Relaxed surfaces of Nb2V9B6Si (P4/mcc)

Miller indices refer to the conventional cell with roughly a = 5.8 Å, c = 23.1 Å. A slab's termination, or an adsorbate's site, needn't be the most stable one. Unless it was free, the lattice is the bulk crystal's, which may come from another functional.

A (001) slab (24 B, 8 Nb, 4 Si and 36 V atoms), relaxed in r2SCAN with the first 42 atoms held:
72
Lattice="5.8656 0 0 0 5.8656 0 0 0 36.5422" pbc="T T F"
Nb 0 0 13.131
B 2.303 0.622 13.131
B 5.244 2.303 13.131
Nb 2.933 2.933 13.131
B 0.622 3.563 13.131
B 3.563 5.244 13.131
V 3.95 1.046 14.67
V 1.046 1.916 14.67
V 4.82 3.95 14.67
V 1.916 4.82 14.67
Nb 0 0 16.183
B 2.309 0.671 16.203
B 5.194 2.309 16.203
V 2.933 2.933 16.2
B 0.671 3.556 16.203
B 3.556 5.194 16.203
V 3.916 1.016 17.671
V 1.016 1.949 17.671
V 4.85 3.916 17.671
V 1.949 4.85 17.671
Si 0 0 18.871
Si 2.933 2.933 18.871
V 1.949 1.016 20.072
V 4.85 1.949 20.072
V 1.016 3.916 20.072
V 3.916 4.85 20.072
B 3.556 0.671 21.54
B 0.671 2.309 21.54
V 2.933 2.933 21.543
B 5.194 3.556 21.54
B 2.309 5.194 21.54
Nb 0 0 21.56
V 1.916 1.046 23.073
V 4.82 1.916 23.073
V 1.046 3.95 23.073
V 3.95 4.82 23.073
Nb 0 0 24.612
B 3.563 0.622 24.612
B 0.622 2.303 24.612
Nb 2.933 2.933 24.612
B 5.244 3.563 24.612
B 2.303 5.244 24.612
Si 0 0 7.421
Si 2.933 2.933 7.462
V 3.987 1.077 8.622
V 1.077 1.878 8.622
V 4.789 3.987 8.622
V 1.878 4.789 8.622
B 2.324 0.659 10.039
B 5.207 2.324 10.039
B 0.659 3.542 10.039
B 3.542 5.207 10.039
Nb 0 0 10.103
V 2.933 2.933 10.096
V 3.953 1.053 11.597
V 1.053 1.912 11.597
V 4.813 3.953 11.597
V 1.912 4.813 11.597
V 1.91 1.044 26.136
V 4.822 1.91 26.136
V 1.044 3.956 26.136
V 3.956 4.822 26.136
Nb 0 0 27.73
B 3.553 0.656 27.682
B 0.656 2.312 27.682
V 2.933 2.933 27.652
B 5.21 3.553 27.682
B 2.312 5.21 27.682
V 1.951 1.109 29.064
V 4.757 1.951 29.064
V 1.109 3.915 29.064
V 3.915 4.757 29.064

A (001) slab (24 B, 8 Nb, 4 Si and 36 V atoms), relaxed in r2SCAN with the first 42 atoms held:
72
Lattice="5.8656 0 0 0 5.8656 0 0 0 37.7429" pbc="T T F"
Nb 0 0 13.131
B 2.303 0.622 13.131
B 5.244 2.303 13.131
Nb 2.933 2.933 13.131
B 0.622 3.563 13.131
B 3.563 5.244 13.131
V 3.95 1.046 14.67
V 1.046 1.916 14.67
V 4.82 3.95 14.67
V 1.916 4.82 14.67
Nb 0 0 16.183
B 2.309 0.671 16.203
B 5.194 2.309 16.203
V 2.933 2.933 16.2
B 0.671 3.556 16.203
B 3.556 5.194 16.203
V 3.916 1.016 17.671
V 1.016 1.949 17.671
V 4.85 3.916 17.671
V 1.949 4.85 17.671
Si 0 0 18.871
Si 2.933 2.933 18.871
V 1.949 1.016 20.072
V 4.85 1.949 20.072
V 1.016 3.916 20.072
V 3.916 4.85 20.072
B 3.556 0.671 21.54
B 0.671 2.309 21.54
V 2.933 2.933 21.543
B 5.194 3.556 21.54
B 2.309 5.194 21.54
Nb 0 0 21.56
V 1.916 1.046 23.073
V 4.82 1.916 23.073
V 1.046 3.95 23.073
V 3.95 4.82 23.073
Nb 0 0 24.612
B 3.563 0.622 24.612
B 0.622 2.303 24.612
Nb 2.933 2.933 24.612
B 5.244 3.563 24.612
B 2.303 5.244 24.612
Si 2.933 2.933 7.474
V 3.96 1.073 8.67
V 1.073 1.905 8.67
V 4.792 3.96 8.67
V 1.905 4.792 8.67
Nb 0 0 10.059
B 2.319 0.663 10.051
B 5.203 2.319 10.051
V 2.933 2.933 10.083
B 0.663 3.546 10.051
B 3.546 5.203 10.051
V 3.958 1.047 11.601
V 1.047 1.908 11.601
V 4.818 3.958 11.601
V 1.908 4.818 11.601
V 1.915 1.052 26.144
V 4.814 1.915 26.144
V 1.052 3.95 26.144
V 3.95 4.814 26.144
Nb 0 0 27.658
B 3.549 0.658 27.707
B 0.658 2.317 27.707
V 2.933 2.933 27.67
B 5.207 3.549 27.707
B 2.317 5.207 27.707
V 1.901 1.079 29.097
V 4.786 1.901 29.097
V 1.079 3.965 29.097
V 3.965 4.786 29.097
Si 0 0 30.313

A (100) slab (48 B, 16 Nb, 8 Si and 72 V atoms), relaxed in r2SCAN with the first 56 atoms held:
144
Lattice="5.8656 0 0 0 22.9629 0 0 0 25.6412" pbc="T T F"
B 3.563 0 10.718
B 3.556 3.073 10.668
B 2.309 8.409 10.668
B 2.303 11.481 10.718
B 2.309 14.554 10.668
B 3.556 19.89 10.668
Nb 0 0 11.34
Nb 0 3.052 11.34
Si 0 5.741 11.34
Nb 0 8.429 11.34
Nb 0 11.481 11.34
Nb 0 14.534 11.34
Si 0 17.222 11.34
Nb 0 19.91 11.34
B 2.303 0 11.961
B 2.309 3.073 12.011
B 3.556 8.409 12.011
B 3.563 11.481 11.961
B 3.556 14.554 12.011
B 2.309 19.89 12.011
V 3.95 1.539 12.386
V 3.916 4.54 12.356
V 1.949 6.941 12.356
V 1.916 9.942 12.386
V 1.916 13.021 12.386
V 1.949 16.021 12.356
V 3.916 18.423 12.356
V 3.95 21.424 12.386
V 1.046 1.539 13.256
V 1.016 4.54 13.289
V 4.85 6.941 13.289
V 4.82 9.942 13.256
V 4.82 13.021 13.256
V 4.85 16.021 13.289
V 1.016 18.423 13.289
V 1.046 21.424 13.256
B 5.244 0 13.643
B 5.194 3.073 13.649
B 0.671 8.409 13.649
B 0.622 11.481 13.643
B 0.671 14.554 13.649
B 5.194 19.89 13.649
Nb 2.933 0 14.272
V 2.933 3.069 14.272
Si 2.933 5.741 14.272
V 2.933 8.413 14.272
Nb 2.933 11.481 14.272
V 2.933 14.55 14.272
Si 2.933 17.222 14.272
V 2.933 19.894 14.272
B 0.622 0 14.902
B 0.671 3.073 14.896
B 5.194 8.409 14.896
B 5.244 11.481 14.902
B 5.194 14.554 14.896
B 0.671 19.89 14.896
V 0.928 1.576 7.564
V 0.874 4.618 7.624
V 4.992 6.864 7.624
V 4.938 9.906 7.564
V 4.938 13.057 7.564
V 4.992 16.099 7.624
V 0.874 18.345 7.624
V 0.928 21.387 7.564
B 5.43 0 7.928
B 5.332 3.067 7.933
B 0.534 8.414 7.933
B 0.436 11.481 7.928
B 0.534 14.548 7.933
B 5.332 19.896 7.933
Nb 3.041 0 8.164
Nb 2.825 11.481 8.164
Si 2.933 5.741 8.324
Si 2.933 17.222 8.324
V 2.945 3.13 8.359
V 2.921 8.351 8.359
V 2.921 14.612 8.359
V 2.945 19.833 8.359
B 0.798 0 9.1
B 0.763 3.079 9.121
B 5.102 8.402 9.121
B 5.068 11.481 9.1
B 5.102 14.561 9.121
B 0.763 19.884 9.121
V 4.795 1.539 9.433
V 4.872 4.543 9.417
V 0.994 6.938 9.417
V 1.071 9.943 9.433
V 1.071 13.02 9.433
V 0.994 16.025 9.417
V 4.872 18.42 9.417
V 4.795 21.424 9.433
V 1.958 1.544 10.276
V 1.98 4.572 10.334
V 3.885 6.91 10.334
V 3.908 9.937 10.276
V 3.908 13.026 10.276
V 3.885 16.053 10.334
V 1.98 18.391 10.334
V 1.958 21.419 10.276
V 4.889 4.568 15.245
V 0.977 6.914 15.245
V 0.977 16.049 15.245
V 4.889 18.395 15.245
V 4.872 1.546 15.307
V 0.993 9.936 15.307
V 0.993 13.027 15.307
V 4.872 21.417 15.307
V 1.896 1.551 16.121
V 1.959 4.53 16.125
V 3.907 6.952 16.125
V 3.969 9.93 16.121
V 3.969 13.033 16.121
V 3.907 16.011 16.125
V 1.959 18.433 16.125
V 1.896 21.412 16.121
B 3.671 3.076 16.416
B 2.195 8.406 16.416
B 2.195 14.557 16.416
B 3.671 19.887 16.416
B 3.717 0 16.492
B 2.149 11.481 16.492
Si 0 5.741 17.234
Si 0 17.222 17.234
Nb 0.076 0 17.41
Nb 0.051 3.101 17.378
Nb 5.815 8.38 17.378
Nb 5.79 11.481 17.41
Nb 5.815 14.583 17.378
Nb 0.051 19.862 17.378
B 2.441 0 17.634
B 2.451 3.078 17.648
B 3.414 8.404 17.648
B 3.424 11.481 17.634
B 3.414 14.559 17.648
B 2.451 19.885 17.648
V 3.763 4.681 17.928
V 2.103 6.8 17.928
V 2.103 16.163 17.928
V 3.763 18.282 17.928
V 3.809 1.543 18.035
V 2.056 9.938 18.035
V 2.056 13.025 18.035
V 3.809 21.419 18.035

A (102) slab (48 B, 16 Nb, 8 Si and 72 V atoms), relaxed in r2SCAN with the first 52 atoms held:
144
Lattice="5.8656 0 0 0 25.786 0 0 0 25.1717" pbc="T T F"
V 1.916 8.378 10.794
V 3.95 21.271 10.794
V 4.85 2.261 10.892
V 1.016 15.154 10.892
B 3.563 9.942 11.116
B 2.303 22.835 11.116
B 0.671 6.438 11.221
B 5.194 19.331 11.221
B 3.556 0.373 11.362
B 2.309 13.266 11.362
V 4.82 7.982 11.569
V 1.046 20.875 11.569
V 1.949 1.837 11.723
V 3.916 14.73 11.723
V 2.933 6.157 11.778
V 2.933 19.05 11.778
Nb 0 0.05 11.951
V 1.016 4.4 11.985
Nb 0 12.943 11.951
V 4.85 17.293 11.985
V 1.916 11.119 12.194
V 3.95 24.012 12.194
B 5.194 5.87 12.332
B 0.671 18.763 12.332
B 0.622 9.177 12.613
B 3.556 12.655 12.558
B 5.244 22.07 12.613
B 2.309 25.548 12.558
V 3.916 3.975 12.816
V 1.949 16.868 12.816
V 4.82 10.723 12.969
V 1.046 23.616 12.969
Si 0 2.444 13.174
Nb 2.933 8.89 13.174
Si 0 15.337 13.174
Nb 2.933 21.783 13.174
V 1.046 7.057 13.38
V 4.82 19.95 13.38
V 3.916 0.912 13.533
V 1.949 13.805 13.533
B 5.244 8.604 13.735
B 0.622 21.497 13.735
B 2.309 5.125 13.79
B 3.556 18.018 13.79
B 0.671 11.91 14.017
B 5.194 24.803 14.017
V 3.95 6.661 14.154
V 1.916 19.554 14.154
V 1.016 0.488 14.364
Nb 0 4.838 14.397
V 4.85 13.381 14.364
Nb 0 17.731 14.397
B 0.52 11.758 7.529
B 5.345 24.651 7.529
V 3.721 6.372 7.817
Nb 2.865 11.639 7.813
V 2.145 19.265 7.817
Nb 3.001 24.532 7.813
V 0.875 0.439 7.906
Si 0.015 5.059 7.903
V 4.991 13.332 7.906
Si 5.851 17.952 7.903
V 1.184 9.822 8.26
V 4.682 22.715 8.26
V 4.071 3.487 8.43
V 1.794 16.38 8.43
B 5.139 11.187 8.484
B 0.726 24.079 8.484
B 2.349 7.822 8.687
B 3.516 20.715 8.687
B 5.208 1.678 8.854
B 0.658 14.571 8.854
Nb 0.011 7.453 8.987
V 3.91 9.298 9.016
Nb 5.855 20.346 8.987
V 1.955 22.191 9.016
V 0.906 3.157 9.196
V 4.96 16.05 9.196
V 2.906 1.361 9.317
V 2.96 14.254 9.317
V 1.947 5.724 9.458
V 3.919 18.616 9.458
V 1.059 12.472 9.602
V 4.807 25.365 9.602
B 3.601 7.178 9.815
B 2.265 20.071 9.815
B 0.673 1.113 9.938
B 5.193 14.006 9.938
B 2.335 10.558 9.976
B 3.53 23.451 9.976
V 4.844 5.267 10.219
V 1.021 18.16 10.219
V 3.951 12.09 10.289
V 1.915 24.983 10.289
Nb 0.013 10.195 10.531
Nb 5.853 23.088 10.531
Si 2.911 3.749 10.552
Si 2.955 16.642 10.552
V 1.942 3.04 14.642
V 2.953 11.64 14.561
V 3.924 15.933 14.642
V 2.913 24.533 14.561
V 1.038 9.777 14.831
V 4.828 22.67 14.831
B 3.541 4.503 14.958
B 2.324 17.396 14.958
B 5.24 11.297 15.137
B 0.625 24.19 15.137
B 2.267 7.835 15.208
B 3.599 20.728 15.208
V 4.848 2.606 15.405
V 1.017 15.499 15.405
V 3.975 9.403 15.484
V 1.89 22.296 15.484
Si 2.914 1.121 15.865
V 1.959 5.728 15.935
Si 2.952 14.014 15.865
V 3.906 18.621 15.935
Nb 5.843 7.617 15.98
Nb 0.022 20.51 15.98
V 0.994 12.495 16.06
V 4.872 25.388 16.06
B 3.529 7.222 16.267
B 2.336 20.115 16.267
B 0.726 3.874 16.521
B 2.267 10.652 16.528
B 5.14 16.767 16.521
B 3.598 23.545 16.528
V 4.651 5.277 16.669
V 1.214 18.17 16.669
V 0.622 1.632 16.837
V 4.007 12.014 16.811
V 5.244 14.525 16.837
V 1.859 24.907 16.811
V 3.021 3.454 16.954
V 2.844 16.347 16.954
V 2.159 8.564 17.264
Nb 0.008 10.389 17.333
V 3.706 21.457 17.264
Nb 5.857 23.282 17.333
B 5.238 3.364 17.395
B 0.628 16.257 17.395
B 3.528 10.105 17.541
B 2.337 22.998 17.541

A (101) slab (48 B, 16 Nb, 8 Si and 72 V atoms), relaxed in r2SCAN with the first 58 atoms held:
144
Lattice="5.8656 0 0 0 23.7002 0 0 0 26.8237" pbc="T T F"
V 3.916 1.244 11.606
Nb 0 5.263 11.584
V 1.016 13.102 11.575
V 2.933 17.098 11.58
B 2.303 8.375 11.737
V 3.95 9.971 11.707
B 5.244 20.227 11.729
V 1.046 21.814 11.735
V 1.949 3.571 12.2
B 3.556 5.078 12.23
V 4.85 15.429 12.169
B 0.671 16.94 12.183
Nb 0 8.221 12.34
Nb 2.933 20.071 12.34
B 2.309 11.364 12.45
V 1.016 1.013 12.51
V 3.916 12.871 12.479
B 5.194 23.202 12.496
B 3.563 8.067 12.942
V 4.82 18.328 12.944
B 0.622 19.915 12.95
V 1.916 6.471 12.972
V 4.85 3.34 13.105
Nb 0 11.178 13.095
V 1.949 15.198 13.073
V 2.933 23.044 13.099
V 1.916 9.453 13.734
V 4.82 21.311 13.706
B 0.671 22.894 13.704
Si 2.933 1.933 13.76
B 0.671 4.672 13.817
V 4.82 6.256 13.815
B 3.556 11.032 13.751
Si 0 13.783 13.76
B 3.556 16.534 13.77
V 1.916 18.113 13.787
V 4.85 0.526 14.416
V 2.933 4.522 14.422
V 1.949 12.368 14.448
Nb 0 16.388 14.426
V 1.916 21.095 14.549
B 0.622 7.651 14.571
V 4.82 9.238 14.577
B 3.563 19.499 14.579
V 1.016 2.853 15.011
B 5.194 4.364 15.025
V 3.916 14.695 15.042
B 2.309 16.202 15.071
Nb 2.933 7.495 15.181
Nb 0 19.345 15.181
V 1.949 0.295 15.32
B 0.671 10.626 15.338
B 3.556 22.488 15.291
V 4.85 12.137 15.352
V 1.046 5.752 15.785
B 5.244 7.339 15.791
V 3.95 17.595 15.814
B 2.303 19.191 15.784
V 4.8 4.838 7.626
V 2.001 16.508 7.681
Si 2.805 3.441 8.016
Si 5.799 15.191 8.043
B 0.52 6.077 8.29
V 4.931 7.625 8.295
B 3.439 17.888 8.321
V 2.08 19.46 8.303
Nb 5.845 17.817 8.573
V 2.924 5.95 8.693
V 4.569 1.996 8.911
V 1.757 13.766 8.913
B 0.438 9.079 9.036
V 4.916 10.669 9.045
V 2.11 22.474 9.026
B 3.451 20.877 9.081
Nb 2.824 9.026 9.25
Nb 5.807 20.838 9.261
V 0.985 4.325 9.4
V 3.914 16.136 9.447
B 5.093 5.808 9.458
B 2.207 17.612 9.519
B 3.531 0.241 9.72
B 0.65 12.068 9.705
V 4.964 13.604 9.734
V 2.054 1.801 9.766
Nb 0.013 0.006 10.142
V 1.058 7.215 10.103
B 5.068 8.775 10.162
V 3.971 19.014 10.165
B 2.163 20.603 10.171
V 3.9 4.004 10.254
V 2.948 11.893 10.254
V 1 15.841 10.277
Si 0.005 2.619 10.918
B 2.31 5.412 10.932
V 3.911 6.998 10.936
V 1.054 10.174 10.889
B 5.189 11.754 10.889
Si 2.949 14.467 10.921
B 5.222 17.249 10.941
V 3.965 22.02 10.936
V 1.004 18.827 10.956
B 2.284 23.592 10.95
V 3.916 2.646 15.874
V 2.933 10.494 15.925
V 1 14.472 15.925
Nb 5.85 22.329 15.954
B 2.208 3.996 16.518
Si 0.006 1.234 16.638
V 3.992 5.548 16.597
V 1.002 8.746 16.585
B 5.223 10.278 16.554
B 5.115 15.818 16.588
V 1.086 17.384 16.639
V 3.911 20.584 16.598
B 2.309 22.132 16.552
Si 2.926 13.097 16.668
V 0.943 11.67 17.208
V 3.842 23.517 17.249
B 2.17 6.954 17.327
V 3.957 8.536 17.322
V 2.931 15.62 17.298
B 5.092 18.794 17.347
V 1.078 20.336 17.343
Nb 5.831 3.738 17.445
V 2.197 2.005 17.584
V 5.065 13.891 17.629
B 3.436 3.711 17.713
B 0.563 15.546 17.733
B 2.228 9.977 18.043
V 4.001 11.346 18.018
V 1.131 23.211 18.082
Nb 5.805 6.762 18.21
Nb 2.856 18.568 18.247
B 5.105 21.857 18.228
V 2.066 5.09 18.448
B 3.443 6.674 18.437
V 4.965 16.89 18.457
B 0.479 18.489 18.465
V 2.851 21.61 18.706
Nb 5.821 9.877 18.89
B 0.625 21.468 19.15
V 2.089 8.085 19.184
B 3.452 9.668 19.19
V 5.028 19.927 19.214

A (001) slab (48 B, 16 Nb, 8 Si and 72 V atoms), relaxed in r2SCAN:
144
Lattice="5.8656 0 0 0 11.7312 0 0 0 37.7429" pbc="T T F"
Si 5.864 0.062 7.426
Si 2.946 8.774 7.462
V 4.803 9.863 8.608
V 1.873 10.651 8.609
V 3.982 1.124 8.66
V 1.075 1.909 8.663
V 4.767 3.908 8.707
V 1.95 4.753 8.705
V 3.966 6.937 8.668
V 1.086 7.763 8.668
B 2.324 0.665 10.04
Nb 0.011 5.846 10.042
B 5.208 8.186 10.039
B 0.662 9.413 10.036
B 3.545 11.082 10.019
Nb 0.002 0.013 10.096
B 5.215 2.318 10.081
V 2.94 2.946 10.098
B 0.663 3.544 10.068
B 3.558 5.203 10.076
B 2.321 6.511 10.05
V 2.936 8.786 10.08
V 3.953 1.047 11.61
V 1.057 1.914 11.618
V 4.823 3.96 11.617
V 1.913 4.817 11.615
V 3.962 6.912 11.601
V 1.05 7.776 11.594
V 4.816 9.816 11.595
V 1.918 10.681 11.595
B 2.304 0.62 13.136
B 5.247 2.303 13.144
Nb 2.937 2.931 13.144
B 0.626 3.564 13.144
B 3.566 5.244 13.139
Nb 0.005 5.868 13.126
B 2.307 6.488 13.134
B 5.246 8.168 13.127
Nb 2.935 8.798 13.131
B 0.625 9.428 13.127
B 3.567 11.108 13.133
Nb 0.003 11.729 13.135
V 3.954 1.045 14.673
V 1.048 1.914 14.674
V 4.82 3.953 14.673
V 1.916 4.819 14.672
V 3.953 6.913 14.667
V 1.05 7.781 14.666
V 4.82 9.815 14.668
V 1.917 10.681 14.669
B 2.311 0.671 16.204
B 5.194 2.308 16.207
V 2.935 2.933 16.202
B 0.674 3.557 16.207
B 3.558 5.194 16.206
Nb 0.002 5.866 16.18
B 2.31 6.538 16.203
B 5.195 8.174 16.201
V 2.934 8.798 16.201
B 0.674 9.422 16.202
B 3.558 11.057 16.204
Nb 0.001 11.73 16.185
V 3.919 1.017 17.668
V 1.018 1.947 17.669
V 4.849 3.918 17.67
V 1.949 4.849 17.669
V 3.92 6.883 17.666
V 1.019 7.813 17.666
V 4.85 9.783 17.667
V 1.948 10.713 17.667
Si 0 0 18.874
Si 2.932 2.932 18.872
Si 0 5.866 18.869
Si 2.933 8.798 18.871
V 1.946 1.018 20.077
V 4.846 1.947 20.077
V 1.015 3.918 20.076
V 3.917 4.847 20.076
V 1.946 6.883 20.075
V 4.848 7.813 20.074
V 1.017 9.783 20.073
V 3.917 10.715 20.074
B 3.555 0.673 21.54
B 0.67 2.308 21.542
V 2.932 2.933 21.542
B 5.192 3.556 21.541
B 2.307 5.192 21.539
B 3.555 6.537 21.539
B 0.671 8.174 21.536
V 2.931 8.799 21.541
B 5.192 9.422 21.536
B 2.307 11.06 21.537
Nb 5.864 0.001 21.563
Nb 5.864 5.864 21.558
V 1.912 1.048 23.076
V 4.816 1.915 23.077
V 1.045 3.949 23.075
V 3.949 4.816 23.074
V 1.911 6.911 23.07
V 4.817 7.779 23.068
V 1.045 9.818 23.07
V 3.949 10.684 23.071
Nb 5.861 0.003 24.617
B 3.558 0.622 24.609
B 0.619 2.303 24.616
Nb 2.93 2.933 24.612
B 5.241 3.562 24.616
B 2.299 5.242 24.61
Nb 5.863 5.863 24.608
B 3.561 6.486 24.607
B 0.619 8.169 24.599
Nb 2.929 8.797 24.599
B 5.24 9.43 24.598
B 2.299 11.109 24.604
V 1.903 1.046 26.142
V 4.815 1.911 26.149
V 1.049 3.95 26.148
V 3.947 4.816 26.148
V 1.913 6.913 26.133
V 4.809 7.78 26.125
V 1.042 9.825 26.125
V 3.952 10.683 26.128
Nb 5.864 5.878 27.647
V 2.926 8.811 27.645
B 3.544 0.645 27.692
B 0.657 2.32 27.704
V 2.93 2.92 27.662
B 5.204 3.547 27.707
B 2.32 5.217 27.724
B 3.542 6.531 27.703
B 0.651 8.183 27.661
B 5.202 9.409 27.674
B 2.308 11.068 27.667
Nb 5.854 11.712 27.701
V 1.098 9.774 29.036
V 3.915 10.619 29.038
V 1.899 1.072 29.075
V 4.78 1.897 29.075
V 1.063 3.998 29.134
V 3.992 4.786 29.134
V 1.884 6.99 29.083
V 4.791 7.775 29.08
Si 2.92 2.908 30.281
Si 0.001 5.927 30.317
